Relaxed point defects in TiCaAg2O4 (C2/c)

Each is one defect in a periodic cell, named by the atoms that it adds and removes. Nearby atoms may have rearranged, and its site needn't be the most stable one. Unless it was free, the lattice is the bulk crystal's, which may come from another functional.

One O vacancy (Ag20Ca10O39Ti10, charge +2), loosely relaxed in r2SCAN:
79
Lattice="-7.9508 -3.291 5.2393 3.4537 -3.291 10.5717 -6.4518 9.8729 -0.0311" pbc="T T T"
Ag -3.652 2.363 1.233
Ti -0.355 0.792 1.338
Ca -6.891 7.408 1.272
Ag -3.623 5.774 1.408
O -1.662 2.159 1.71
O -1.632 -0.637 2.041
O -6.283 3.916 3.234
O -6.303 1.083 3.515
O -6.365 7.634 3.505
Ag -4.247 4.09 3.772
Ag -10.79 7.397 3.825
Ca -1.217 2.298 3.941
Ti -7.516 2.46 3.916
Ca -7.564 5.714 3.922
Ti -1.136 -0.868 3.965
Ag -4.336 0.821 4.013
O -8.813 1.073 4.271
O -8.825 7.624 4.32
O -2.405 0.588 4.685
O -8.811 3.92 4.67
O -13.528 5.929 5.826
O -0.633 -0.669 5.881
O -7.097 2.567 5.891
O -7.066 5.469 6.217
O -7.118 -1.013 6.268
Ag -5.108 2.415 6.448
Ca -8.551 0.833 6.463
Ti -8.326 4.112 6.537
Ag -11.569 5.687 6.501
Ca -1.917 -2.456 6.595
Ag 1.325 -0.88 6.553
Ti -1.862 0.809 6.614
Ag -5.136 -0.779 6.737
Ag -5.077 5.732 6.685
O -3.12 2.219 6.967
O -9.567 5.461 7.006
O -3.155 -0.627 7.316
O -9.603 2.657 7.287
O -3.097 5.929 7.282
O -7.814 -2.676 8.498
O -1.353 0.647 8.496
O -7.824 3.792 8.537
O -1.324 -2.15 8.824
Ag -5.682 1.163 8.942
Ag -5.847 -2.459 9.128
Ag -5.855 4.063 9.109
Ti -2.631 -0.817 9.237
Ca -2.539 2.456 9.241
Ti -9.349 2.748 9.229
Ag -12.348 4.239 9.209
Ti -2.649 5.738 9.218
Ca -8.917 5.812 9.221
Ag 0.666 -2.381 9.304
O -10.115 1.054 9.477
O -3.849 -2.227 9.589
O -3.874 4.358 9.58
O -3.841 0.647 9.942
O -10.406 4.08 9.885
O 2.615 -2.646 9.97
O -8.588 2.678 11.015
O -2.145 -0.669 11.169
O -8.566 -1.098 11.395
O -2.124 -4.357 11.498
O -2.14 2.216 11.502
Ag -6.619 2.395 11.627
Ca -9.775 0.839 11.806
Ca -3.45 -2.451 11.851
Ag -6.588 -0.849 11.929
Ti -3.376 0.817 11.854
Ti -9.8 4.162 11.945
Ag -0.139 -4.112 11.984
O -4.668 2.171 12.229
O -4.633 -4.405 12.309
O -4.636 -0.631 12.599
O -9.293 3.949 13.764
O -9.297 1.117 14.066
Ag -7.335 -2.459 14.34
Ca -4.06 -4.123 14.554
Ag -7.319 0.854 14.581

One O vacancy (Ag20Ca10O39Ti10, charge +1, atomic moments summing to 0.6 μB), loosely relaxed in r2SCAN:
79
Lattice="-7.9508 -3.291 5.2393 3.4537 -3.291 10.5717 -6.4518 9.8729 -0.0311" pbc="T T T"
Ag -3.612 2.39 1.243
Ca -6.883 7.409 1.271
Ag -3.607 5.733 1.382
O -1.62 2.188 1.727
O -1.638 -0.64 2.03
O -6.281 3.919 3.238
O -6.303 1.075 3.535
O -6.371 7.645 3.504
Ag -4.25 4.081 3.78
Ag -10.807 7.41 3.828
Ti -7.509 2.469 3.931
Ca -7.562 5.721 3.92
Ti -1.153 -0.849 3.95
Ag -4.316 0.868 4.018
Ca -1.081 2.354 3.958
O -8.807 1.09 4.32
O -8.836 7.643 4.319
O -2.364 0.643 4.66
O -8.822 3.938 4.657
O -13.532 5.917 5.809
O -0.629 -0.658 5.867
O -7.085 2.617 5.877
O -7.087 -1.067 6.189
O -7.078 5.484 6.208
Ag 1.327 -0.869 6.533
Ca -8.409 0.834 6.53
Ti -8.334 4.117 6.534
Ag -11.575 5.695 6.48
Ti -8.296 -2.485 6.563
Ca -1.905 -2.444 6.592
Ti -1.861 0.821 6.613
Ag -5.132 2.359 6.564
Ag -5.112 -0.774 6.717
Ag -5.092 5.725 6.693
O -3.107 2.215 6.968
O -9.581 5.477 6.988
O -3.126 -0.621 7.312
O -9.59 2.637 7.272
O -3.112 5.931 7.28
O -7.795 -2.69 8.469
O -1.344 0.661 8.508
O -7.852 3.843 8.527
O -1.333 -2.157 8.822
Ag -5.847 -2.389 9.134
Ag -5.863 3.988 9.111
Ti -2.623 -0.794 9.246
Ag -5.97 0.779 9.151
Ca -2.591 2.452 9.226
Ti -9.32 2.728 9.218
Ag -12.35 4.238 9.198
Ti -2.661 5.732 9.216
Ca -8.954 5.815 9.207
Ag 0.647 -2.393 9.308
O -10.129 1.052 9.485
O -3.844 -2.205 9.606
O -3.885 4.359 9.583
O -3.852 0.645 9.944
O -10.406 4.054 9.862
O 2.594 -2.656 9.96
O -8.612 2.693 11.037
O -2.11 -0.665 11.17
O -8.556 -1.088 11.431
O -2.125 -4.361 11.484
O -2.137 2.216 11.487
Ag -6.622 2.379 11.622
Ca -9.79 0.839 11.802
Ti -3.385 0.822 11.834
Ca -3.409 -2.443 11.863
Ag -6.562 -0.819 11.887
Ti -9.8 4.153 11.929
Ag -0.14 -4.117 11.969
O -4.658 2.179 12.24
O -4.632 -4.393 12.276
O -4.616 -0.634 12.594
O -9.311 3.956 13.755
O -9.312 1.108 14.057
Ag -7.329 -2.424 14.367
Ca -4.115 -4.12 14.524
Ag -7.329 0.857 14.566

One Ag vacancy (Ag19Ca10O40Ti10, charge -1), relaxed in r2SCAN:
79
Lattice="-7.9508 -3.291 5.2393 3.4537 -3.291 10.5717 -6.4518 9.8729 -0.0311" pbc="T T T"
Ag -3.604 2.436 1.206
Ca -6.833 7.416 1.28
Ag -3.576 5.738 1.394
O -1.614 2.209 1.708
O -1.656 -0.682 1.992
O -6.312 3.949 3.228
O -6.31 1.085 3.526
O -6.324 7.657 3.525
Ag -10.815 7.442 3.814
Ti -1.087 -0.787 3.921
Ti -7.551 2.465 3.929
Ag -4.346 4.148 3.859
Ca -7.602 5.754 3.915
Ag -4.316 0.855 4.022
Ag -4.352 7.384 4.033
O -8.807 1.085 4.318
O -2.351 4.362 4.334
O -8.834 7.681 4.291
O -8.825 3.929 4.639
O -2.353 0.66 4.663
O -13.531 5.929 5.807
O -0.624 -0.648 5.873
O -7.063 2.651 5.856
O -7.066 -1.085 6.172
O -7.082 5.504 6.161
Ag -11.566 5.713 6.412
Ag -5.101 2.428 6.5
Ti -8.295 -2.481 6.622
Ca -1.897 -2.434 6.565
Ag 1.308 -0.915 6.568
Ca -8.316 0.836 6.562
Ti -1.841 0.824 6.612
Ti -8.323 4.125 6.56
Ag -5.093 5.734 6.644
Ag -5.087 -0.856 6.67
O -9.589 5.492 6.927
O -3.113 2.207 6.982
O -3.13 -0.634 7.303
O -9.567 2.643 7.27
O -3.132 5.928 7.29
O -7.853 -2.682 8.451
O -1.333 0.661 8.488
O -7.835 3.961 8.487
O -1.371 -2.218 8.806
O -7.799 1.108 8.804
Ag -5.869 4.147 9.123
Ca -9.004 -0.852 9.2
Ti -2.707 -0.892 9.234
Ca -2.588 2.437 9.224
Ti -9.068 2.468 9.196
Ca -9.135 5.768 9.18
Ti -2.654 5.763 9.223
Ag 0.617 -2.427 9.298
Ag -5.806 0.92 9.286
O -3.879 -2.186 9.62
O -3.874 4.354 9.6
O 2.575 -2.662 9.948
O -3.864 0.665 9.949
O -10.336 3.922 9.905
O -8.571 2.649 11.117
O -2.129 -0.649 11.173
O -8.555 -1.066 11.441
O -2.152 -4.366 11.458
O -2.107 2.212 11.479
Ca -3.435 -2.448 11.842
Ca -9.821 0.838 11.828
Ag -6.611 2.435 11.77
Ti -9.836 4.121 11.829
Ag -0.154 -4.172 11.928
Ti -3.343 0.822 11.863
Ag -6.596 -0.776 11.99
O -4.618 2.199 12.243
O -4.642 -4.392 12.263
O -4.623 -0.628 12.595
O -9.323 3.933 13.743
O -9.322 1.093 14.076
Ag -7.338 -2.442 14.389
Ca -4.116 -4.143 14.509
Ag -7.332 0.852 14.553

One Ca vacancy (Ag20Ca9O40Ti10, charge -2), loosely relaxed in r2SCAN:
79
Lattice="-7.9508 -3.291 5.2393 3.4537 -3.291 10.5717 -6.4518 9.8729 -0.0311" pbc="T T T"
Ag -3.629 2.396 1.187
Ti -0.373 0.805 1.312
Ca -6.798 7.386 1.287
O -1.692 2.031 1.647
O -1.619 -0.74 2.04
O -6.324 3.95 3.197
O -6.323 7.639 3.547
O -6.326 1.08 3.568
Ag -4.366 4.153 3.833
Ti -1.122 -0.833 3.935
Ca -7.59 5.726 3.943
Ag -10.833 7.448 3.852
Ag -4.328 0.875 4.01
Ti -7.618 2.436 4.002
O -2.377 4.378 4.3
O -8.838 7.666 4.327
O -2.353 0.68 4.617
O -8.853 3.94 4.635
O -7.054 2.724 5.833
O -13.515 5.856 5.787
O -0.622 -0.641 5.872
O -7.017 -1.247 6.223
O -7.082 5.515 6.177
Ag -11.55 5.707 6.444
Ti -1.859 0.854 6.522
Ag -5.125 2.436 6.491
Ca -1.87 -2.455 6.594
Ag 1.334 -0.842 6.552
Ag -11.517 2.434 6.611
Ti -8.323 4.036 6.57
Ag -5.077 -0.887 6.676
Ag -5.098 5.729 6.655
O -3.121 2.215 6.949
O -9.566 5.521 6.945
O -3.123 -0.633 7.286
O -9.603 2.739 7.303
O -3.132 5.933 7.295
O -7.826 -2.684 8.498
O -1.377 0.649 8.475
O -7.803 3.962 8.494
O -1.374 -2.202 8.841
Ca -9.009 -0.751 9.005
O -7.778 1.164 8.955
Ag -5.868 -2.459 9.136
Ti -9.047 2.459 9.14
Ag -5.847 4.152 9.126
Ti -2.632 -0.821 9.209
Ca -2.602 2.447 9.2
Ca -9.091 5.738 9.189
Ag 0.619 -2.462 9.306
Ag -5.804 0.885 9.307
Ag -12.289 4.139 9.291
O -3.881 -2.2 9.621
O -3.862 4.346 9.608
O 2.58 -2.69 9.939
O -3.851 0.651 9.915
O -10.339 3.967 9.946
O -2.128 -0.649 11.135
O -8.593 2.699 11.151
O -8.565 -1.072 11.36
O -2.1 2.186 11.449
O -2.132 -4.34 11.482
Ca -9.818 0.856 11.769
Ag -6.627 2.464 11.769
Ca -3.394 -2.44 11.899
Ag -6.576 -0.835 11.891
Ti -3.377 0.816 11.879
Ti -9.833 4.143 11.861
Ag -0.134 -4.159 11.966
O -4.628 2.208 12.243
O -4.637 -4.352 12.327
O -4.619 -0.615 12.552
O -9.347 3.969 13.79
O -9.316 1.075 14.013
Ag -7.386 -2.422 14.35
Ag -7.341 0.86 14.533
Ti -10.57 2.464 14.457
Ca -4.18 -4.055 14.663
O -5.425 -2.151 14.76

One Ti vacancy (Ag20Ca10O40Ti9, charge -4), relaxed in r2SCAN:
79
Lattice="-7.9508 -3.291 5.2393 3.4537 -3.291 10.5717 -6.4518 9.8729 -0.0311" pbc="T T T"
Ag -3.727 2.591 1.224
Ca -6.815 7.58 1.289
Ag -3.584 5.728 1.363
O -1.856 2.615 1.746
O -1.818 -0.844 2.252
O -6.353 3.972 3.204
O -6.324 1.115 3.488
O -6.329 7.575 3.541
Ca -1.112 2.337 3.762
Ag -4.372 4.141 3.821
Ti -1.113 -0.822 3.94
Ti -7.553 2.463 3.917
Ca -7.643 5.763 3.92
Ag -10.798 7.393 3.882
Ag -4.35 0.821 4.039
Ag -4.349 7.414 4.021
O -8.807 1.104 4.263
O -2.386 4.387 4.313
O -8.853 7.569 4.505
O -2.396 0.619 4.723
O -8.858 3.942 4.653
O -13.329 5.746 5.586
O -7.055 2.699 5.818
O -0.652 -0.685 6.032
O -6.841 -0.661 6.079
O -7.057 5.499 6.169
Ag -11.492 5.688 6.402
Ca -8.326 0.852 6.544
Ag -5.101 2.401 6.493
Ag 1.322 -0.883 6.584
Ti -1.817 0.801 6.585
Ti -8.313 4.125 6.562
Ag -5.05 5.698 6.601
Ca -1.853 -2.467 6.667
Ag -4.997 -0.71 6.695
O -3.105 2.188 6.982
O -9.546 5.504 7.005
O -3.061 5.882 7.134
O -9.574 2.7 7.264
O -3.081 -0.657 7.375
O -7.788 3.945 8.471
O -1.356 0.65 8.568
O -7.844 1.089 8.826
O -7.801 -2.808 8.862
O -1.373 -2.198 8.931
Ag -5.83 4.12 9.1
Ag -5.854 -2.461 9.202
Ti -9.103 2.452 9.174
Ca -2.597 2.467 9.214
Ca -9.046 5.732 9.224
Ag 0.622 -2.45 9.29
Ti -2.624 -0.812 9.254
Ag -5.846 0.859 9.25
O 2.579 -2.792 9.554
O -3.868 -2.214 9.622
O -3.862 4.307 9.608
O -3.896 0.674 9.933
O -10.328 3.956 9.866
O -8.56 2.67 11.067
O -2.219 -0.634 11.182
O -8.552 -1.122 11.375
O -2.163 -4.343 11.454
O -2.143 2.236 11.478
Ca -9.777 0.787 11.741
Ag -6.616 2.494 11.734
Ti -9.868 4.089 11.837
Ca -3.439 -2.464 11.879
Ag -6.591 -0.855 11.907
Ti -3.404 0.88 11.856
Ag -0.215 -4.186 12.036
O -4.638 2.264 12.232
O -4.638 -4.388 12.276
O -4.653 -0.605 12.567
O -9.274 3.922 13.686
O -9.287 0.972 13.89
Ag -7.352 -2.428 14.443
Ag -7.348 0.819 14.506
Ti -10.572 2.475 14.467
Ca -4.123 -4.222 14.64

One Ti vacancy (Ag20Ca10O40Ti9, charge -3, atomic moments summing to 0.9 μB), loosely relaxed in r2SCAN:
79
Lattice="-7.9508 -3.291 5.2393 3.4537 -3.291 10.5717 -6.4518 9.8729 -0.0311" pbc="T T T"
Ag -3.699 2.612 1.213
Ca -6.821 7.583 1.291
Ag -3.589 5.754 1.366
O -1.812 2.598 1.709
O -1.821 -0.823 2.253
O -6.34 3.964 3.208
O -6.325 1.092 3.519
O -6.336 7.578 3.55
Ca -1.086 2.339 3.786
Ag -4.367 4.153 3.82
Ti -1.111 -0.821 3.941
Ti -7.556 2.469 3.916
Ca -7.644 5.762 3.92
Ag -10.805 7.39 3.872
Ag -4.352 7.414 4.021
Ag -4.357 0.811 4.063
O -8.812 1.106 4.27
O -2.376 4.364 4.288
O -8.869 7.572 4.498
O -2.403 0.628 4.719
O -8.853 3.934 4.651
O -13.332 5.753 5.59
O -7.043 2.701 5.817
O -0.661 -0.681 6.025
O -6.872 -0.699 6.105
O -7.057 5.502 6.169
Ag -11.494 5.673 6.4
Ca -8.317 0.903 6.545
Ag -5.09 2.441 6.491
Ag 1.316 -0.881 6.579
Ti -1.812 0.803 6.59
Ti -8.313 4.136 6.561
Ag -5.052 5.701 6.607
Ca -1.859 -2.465 6.663
Ag -5.006 -0.684 6.664
O -3.108 2.186 6.98
O -9.549 5.503 7.003
O -3.063 5.885 7.133
O -9.58 2.7 7.264
O -3.105 -0.655 7.372
O -7.791 3.939 8.468
O -1.359 0.643 8.563
O -7.832 1.086 8.817
O -7.797 -2.805 8.855
O -1.375 -2.199 8.925
Ag -5.831 4.116 9.101
Ag -5.855 -2.475 9.23
Ti -9.097 2.457 9.178
Ca -2.596 2.468 9.218
Ca -9.048 5.732 9.224
Ti -2.622 5.76 9.231
Ag 0.616 -2.471 9.26
Ti -2.626 -0.82 9.254
Ag -5.843 0.875 9.277
O 2.567 -2.8 9.556
O -3.871 -2.214 9.629
O -3.863 4.305 9.61
O -3.893 0.665 9.939
O -10.329 3.947 9.863
O -8.558 2.665 11.065
O -2.191 -0.633 11.181
O -8.549 -1.121 11.378
O -2.159 -4.352 11.456
O -2.138 2.235 11.486
Ca -9.782 0.79 11.742
Ag -6.617 2.486 11.74
Ti -9.871 4.084 11.836
Ca -3.418 -2.467 11.884
Ag -6.581 -0.861 11.903
Ti -3.402 0.879 11.858
Ag -0.222 -4.207 12.058
O -4.635 2.258 12.232
O -4.639 -4.386 12.267
O -4.641 -0.611 12.572
O -9.283 3.93 13.695
O -9.285 0.974 13.894
Ag -7.354 -2.409 14.419
Ag -7.346 0.811 14.507
Ca -4.173 -4.228 14.606

One interstitial O atom (Ag20Ca10O41Ti10, charge -2), relaxed in r2SCAN:
81
Lattice="-7.9508 -3.291 5.2393 3.4537 -3.291 10.5717 -6.4518 9.8729 -0.0311" pbc="T T T"
O -2.964 4.174 0.57
Ti -0.383 0.83 1.329
Ag -3.728 2.249 1.347
Ca -6.843 7.413 1.295
O -1.654 2.02 1.852
O -1.615 -0.695 2.048
O -6.297 3.95 3.18
O -6.211 1.119 3.484
O -6.311 7.637 3.549
Ag -4.31 4.145 3.774
Ag -10.769 7.405 3.826
Ti -7.522 2.453 3.925
Ca -7.564 5.722 3.928
Ti -1.098 -0.835 3.952
Ag -4.241 0.914 3.952
O -2.324 4.362 4.32
O -8.802 7.652 4.333
O -2.318 0.652 4.639
O -8.791 3.924 4.662
O -13.481 5.91 5.813
O -0.612 -0.642 5.883
O -7.137 2.572 5.882
O -7.149 -1.024 6.209
O -7.024 5.497 6.169
Ca -8.81 0.846 6.417
Ag -5.17 2.347 6.515
Ag -11.523 5.688 6.49
Ca -1.836 -2.446 6.598
Ag 1.34 -0.858 6.563
Ti -1.906 0.817 6.584
Ti -8.277 4.104 6.589
Ca -1.927 4.132 6.567
Ag -5.149 -0.834 6.664
Ag -11.645 2.719 6.742
Ag -5.061 5.764 6.683
O -3.158 2.201 6.977
O -9.514 5.533 6.955
O -3.171 -0.677 7.251
O -3.105 5.945 7.321
O -9.579 2.838 7.381
O -1.423 0.596 8.448
O -7.77 -2.706 8.501
O -7.73 3.973 8.527
O -7.82 1.11 8.697
O -1.357 -2.191 8.841
Ag -5.821 -2.518 9.09
Ag -5.788 4.172 9.147
Ca -8.934 -0.841 9.208
Ti -2.638 -0.817 9.218
Ag -5.832 0.92 9.194
Ca -2.526 2.44 9.229
Ti -9.026 2.47 9.176
Ca -9.023 5.746 9.205
Ag 0.649 -2.373 9.34
Ag -12.262 4.151 9.253
O -3.871 -2.245 9.59
O -3.806 4.365 9.61
O -3.892 0.679 9.876
O -10.305 3.962 9.933
O 2.627 -2.631 9.968
O -2.237 -0.671 11.116
O -8.575 2.635 11.13
O -2.132 -4.355 11.493
O -8.598 -1.066 11.466
O -2.22 2.237 11.47
Ti -3.39 0.833 11.835
Ag -6.637 2.414 11.782
Ti -9.817 4.119 11.828
Ca -3.463 -2.444 11.857
Ag -0.142 -4.086 11.987
Ag -6.609 -0.84 11.974
O -4.62 -4.404 12.292
O -4.672 2.214 12.277
O -4.643 -0.599 12.565
O -9.267 3.918 13.759
O -9.273 1.085 14.04
Ag -7.299 -2.585 14.202
Ca -3.966 -4.119 14.528
Ti -10.507 2.462 14.487
Ag -7.291 0.833 14.57
O -5.228 -2.242 14.653

One interstitial O atom (Ag20Ca10O41Ti10, charge -1, atomic moments summing to 0.9 μB), relaxed in r2SCAN:
81
Lattice="-7.9508 -3.291 5.2393 3.4537 -3.291 10.5717 -6.4518 9.8729 -0.0311" pbc="T T T"
O -3.001 4.367 0.422
Ti -0.385 0.835 1.328
Ag -3.703 2.314 1.297
Ca -6.899 7.418 1.278
O -1.666 2.07 1.809
O -1.628 -0.667 2.051
O -6.3 3.924 3.209
O -6.225 1.111 3.499
O -6.308 7.647 3.529
Ag -4.329 4.112 3.848
Ag -10.766 7.395 3.807
Ti -7.513 2.449 3.927
Ca -7.546 5.723 3.928
Ti -1.095 -0.833 3.954
Ag -4.246 0.915 3.962
O -2.33 4.354 4.318
O -8.797 7.653 4.32
O -2.322 0.66 4.655
O -8.792 3.919 4.656
O -13.505 5.907 5.821
O -0.609 -0.655 5.877
O -7.141 2.563 5.878
O -7.145 -1.026 6.215
O -7.045 5.488 6.177
Ca -8.778 0.864 6.419
Ag 1.346 -0.878 6.527
Ag -5.167 2.345 6.537
Ag -11.545 5.701 6.479
Ca -1.859 -2.448 6.594
Ti -1.906 0.822 6.586
Ti -8.299 4.107 6.578
Ca -1.937 4.124 6.575
Ag -5.145 -0.817 6.681
Ag -5.073 5.747 6.681
Ag -11.65 2.688 6.856
O -9.542 5.519 6.946
O -3.147 2.189 7.016
O -3.161 -0.661 7.275
O -3.117 5.943 7.317
O -9.613 2.806 7.378
O -7.778 -2.692 8.491
O -1.363 0.578 8.458
O -7.752 3.953 8.511
O -7.811 1.106 8.701
O -1.356 -2.203 8.844
Ag -5.827 -2.494 9.094
Ag -5.788 4.128 9.114
Ca -8.945 -0.841 9.205
Ti -2.625 -0.827 9.221
Ag -5.811 0.926 9.206
Ti -9.012 2.457 9.197
Ca -9.037 5.735 9.203
Ag 0.647 -2.418 9.326
Ca -2.448 2.43 9.27
Ag -12.275 4.166 9.277
O -3.868 -2.229 9.594
O -3.802 4.34 9.588
O -3.86 0.695 9.898
O -10.32 3.955 9.935
O 2.62 -2.637 9.966
O -2.209 -0.664 11.13
O -8.579 2.623 11.122
O -2.135 -4.367 11.489
O -8.588 -1.071 11.47
O -2.187 2.248 11.549
Ti -3.395 0.825 11.845
Ag -6.641 2.399 11.782
Ti -9.833 4.118 11.828
Ca -3.44 -2.451 11.859
Ag -6.595 -0.812 11.94
Ag -0.152 -4.078 11.992
O -4.626 -4.399 12.291
O -4.671 2.194 12.272
O -4.631 -0.607 12.565
O -9.272 3.908 13.751
O -9.264 1.097 14.044
Ag -7.249 -2.604 14.134
Ca -3.962 -4.137 14.53
Ag -7.272 0.891 14.536
Ti -10.519 2.458 14.481
O -5.253 -2.267 14.662

One interstitial Ag atom (Ag21Ca10O40Ti10, charge +1), loosely relaxed in r2SCAN:
81
Lattice="-7.9508 -3.291 5.2393 3.4537 -3.291 10.5717 -6.4518 9.8729 -0.0311" pbc="T T T"
Ca -6.843 7.44 1.289
Ag -3.741 1.846 1.528
O -1.664 2.164 1.718
O -1.649 -0.66 2.033
O -6.316 3.938 3.201
O -6.29 1.097 3.518
O -6.324 7.67 3.548
Ag -4.343 4.152 3.807
Ag -10.809 7.407 3.832
Ti -1.138 -0.825 3.945
Ti -7.535 2.474 3.947
Ca -7.573 5.746 3.93
Ag -4.349 0.803 4.111
O -8.787 1.075 4.222
O -2.365 4.382 4.312
O -8.829 7.663 4.314
O -8.821 3.93 4.637
O -2.37 0.641 4.674
O -13.52 5.949 5.815
O -0.619 -0.643 5.876
O -7.096 2.613 5.851
O -7.107 -1.051 6.192
O -7.065 5.49 6.173
Ag -11.547 5.841 6.437
Ag 1.336 -0.956 6.462
Ca -8.461 0.841 6.515
Ag -5.132 2.409 6.511
Ti -8.332 -2.456 6.55
Ca -1.862 -2.445 6.59
Ti -1.849 0.841 6.586
Ti -8.324 4.126 6.562
Ca -1.895 4.133 6.573
Ag -5.112 -0.828 6.675
Ag -5.086 5.722 6.672
Ag -11.63 3.009 6.918
O -9.575 5.514 6.945
O -3.128 2.196 6.965
O -3.138 -0.65 7.311
O -9.578 2.698 7.291
O -3.126 5.927 7.303
O -7.835 -2.659 8.474
O -1.33 0.661 8.487
O -7.803 3.948 8.488
O -1.371 -2.184 8.847
O -7.813 1.091 8.757
Ag -5.882 -2.458 9.104
Ag -5.855 4.163 9.13
Ti -2.675 -0.864 9.2
Ca -9.061 -0.836 9.175
Ag -5.815 0.875 9.241
Ti -9.045 2.461 9.187
Ca -2.666 2.47 9.205
Ca -9.051 5.737 9.205
Ag 0.622 -2.407 9.332
Ag -12.309 4.182 9.354
O -3.9 -2.227 9.597
O -3.875 4.388 9.617
O -3.85 0.642 9.939
O -10.33 3.945 9.911
O 2.586 -2.633 9.964
Ag -0.428 0.826 10.83
O -8.576 2.64 11.11
O -2.154 -0.721 11.181
O -8.565 -1.065 11.414
O -2.144 -4.375 11.49
O -2.125 2.251 11.501
Ag -6.566 -0.695 11.774
Ag -6.623 2.446 11.755
Ti -9.835 4.103 11.827
Ca -3.468 -2.472 11.858
Ti -3.44 0.815 11.882
Ag -0.143 -4.276 11.96
O -4.65 -4.412 12.266
O -4.64 2.21 12.25
O -4.641 -0.603 12.554
Ag -7.133 -2.497 13.806
O -9.307 3.914 13.75
O -9.322 1.072 14.074
Ca -4.053 -4.144 14.507
Ti -10.561 2.464 14.461
Ag -7.333 0.844 14.57

One interstitial Ca atom (Ag20Ca11O40Ti10, charge +2), loosely relaxed in r2SCAN:
81
Lattice="-7.9508 -3.291 5.2393 3.4537 -3.291 10.5717 -6.4518 9.8729 -0.0311" pbc="T T T"
Ti -0.416 0.85 1.301
Ca -6.74 7.431 1.299
O -1.687 2.253 1.636
Ag -3.769 1.621 1.686
O -1.637 -0.68 2.023
O -6.318 3.952 3.205
O -6.332 1.087 3.558
O -6.319 7.674 3.564
Ag -10.828 7.431 3.844
Ti -1.144 -0.82 3.946
Ca -1.203 2.458 3.922
Ag -4.371 4.18 3.859
Ca -7.591 5.754 3.93
Ti -7.591 2.473 3.958
Ag -4.36 7.436 4.125
Ag -4.407 0.75 4.233
O -8.874 1.113 4.322
O -2.393 4.4 4.341
O -8.838 7.677 4.316
O -8.845 3.942 4.627
O -2.387 0.624 4.713
O -7.064 2.663 5.829
O -13.529 5.98 5.808
O -0.609 -0.641 5.896
O -7.083 -1.094 6.176
O -7.077 5.489 6.179
Ag 1.357 -1.018 6.408
Ag -11.556 5.886 6.421
Ag -5.097 2.479 6.49
Ca -1.858 -2.45 6.593
Ca -8.249 0.846 6.582
Ti -1.809 0.849 6.615
Ti -8.338 4.127 6.564
Ag -5.093 -0.86 6.682
Ag -5.087 5.701 6.665
Ag -11.606 3.102 6.913
O -9.597 5.508 6.943
O -3.102 2.199 6.953
O -3.115 -0.636 7.323
O -9.559 2.633 7.26
O -3.124 5.922 7.3
O -7.879 -2.628 8.469
O -7.825 3.945 8.48
O -1.306 0.708 8.596
O -7.824 1.074 8.823
O -1.388 -2.178 8.859
Ag -5.919 -2.435 9.12
Ag -5.884 4.18 9.142
Ti -2.718 -0.869 9.189
Ag -5.82 0.865 9.248
Ti -9.07 2.463 9.189
Ca -2.782 2.483 9.186
Ca -9.075 5.734 9.203
Ti -2.634 5.761 9.224
Ag 0.589 -2.454 9.339
O -3.921 -2.225 9.622
O -3.909 4.414 9.65
O -10.329 3.931 9.908
O 2.548 -2.635 9.96
O -3.867 0.613 9.952
Ca -0.339 0.703 10.738
O -8.556 2.653 11.115
O -2.048 -0.665 11.17
O -8.535 -1.072 11.404
O -1.981 2.142 11.409
O -2.124 -4.384 11.484
Ag -6.52 -0.597 11.651
Ag -6.578 2.465 11.733
Ca -9.795 0.847 11.831
Ti -9.819 4.1 11.838
Ag -0.11 -4.382 11.925
Ca -3.403 -2.464 11.868
Ti -3.407 0.804 11.895
O -4.634 -4.391 12.24
O -4.571 2.233 12.221
O -4.614 -0.612 12.543
Ag -7.047 -2.437 13.53
O -9.331 3.934 13.76
O -9.354 1.061 14.104
Ca -4.141 -4.134 14.497
Ag -7.358 0.871 14.575

One interstitial Ti atom (Ag20Ca10O40Ti11, charge +4), loosely relaxed in r2SCAN:
81
Lattice="-7.9508 -3.291 5.2393 3.4537 -3.291 10.5717 -6.4518 9.8729 -0.0311" pbc="T T T"
Ca -7.003 7.399 1.23
Ag -3.776 2.007 1.454
O -1.656 2.685 1.616
O -1.679 -0.538 1.976
O -6.28 3.957 3.226
O -6.356 7.703 3.468
O -6.442 1.054 3.583
Ag -4.328 4.228 3.842
Ag -10.864 7.452 3.796
Ti -1.16 -0.806 3.928
Ca -1.176 2.461 3.93
Ti -7.432 2.621 3.867
Ca -7.627 5.796 3.871
Ag -4.433 0.779 4.077
O -8.867 7.696 4.256
O -2.376 4.4 4.37
O -2.436 0.661 4.64
O -9.018 0.996 4.637
O -8.816 3.895 4.609
O -0.648 -0.645 5.818
O -6.94 2.784 5.787
O -13.527 5.86 5.864
Ti -10.137 0.903 6.046
O -7.009 -1.182 6.121
O -7.063 5.538 6.114
Ag 1.299 -0.866 6.439
Ag -4.946 2.707 6.364
Ti -8.15 -2.636 6.515
Ti -1.903 0.826 6.545
Ti -8.227 4.171 6.483
Ag -11.539 5.763 6.451
Ca -1.88 -2.441 6.564
Ag -4.984 -1.075 6.561
Ag -5.074 5.738 6.618
Ca -7.325 0.895 6.861
Ag -11.715 2.973 6.869
O -9.571 5.429 6.897
O -3.074 2.244 6.965
O -9.552 2.271 7.074
O -3.115 -0.662 7.287
O -3.122 5.891 7.273
O -7.863 -2.599 8.443
O -7.909 3.823 8.387
O -1.397 0.623 8.478
O -1.357 -2.226 8.835
O -7.782 1.057 9.018
Ag -5.89 -2.412 9.106
Ag -5.911 4.071 9.05
Ti -2.68 5.726 9.14
Ti -2.611 -0.869 9.206
Ca -2.599 2.449 9.212
Ca -9.085 5.72 9.166
Ti -9.059 2.455 9.327
Ag -12.339 4.212 9.31
Ag 0.602 -2.489 9.377
Ag -5.816 0.829 9.54
O -3.921 4.364 9.55
O -3.889 -2.215 9.57
O -3.823 0.639 9.946
O -10.353 3.917 9.877
O 2.558 -2.686 10.018
O -8.573 2.684 11.139
O -2.143 -0.693 11.177
O -8.541 -1.136 11.407
O -2.174 -4.369 11.47
O -2.129 2.22 11.49
Ca -3.484 -2.469 11.841
Ti -3.35 0.825 11.8
Ag -6.636 2.455 11.835
Ti -9.87 4.147 11.847
Ag -6.575 -0.831 11.895
Ca -9.709 0.813 11.857
Ag -0.185 -4.157 11.953
O -4.649 2.144 12.231
O -4.705 -4.398 12.258
O -4.649 -0.644 12.636
O -9.382 3.954 13.748
Ag -7.334 -2.559 14.005
O -9.318 1.111 14.116
Ca -4.224 -4.154 14.515
Ag -7.334 0.856 14.588
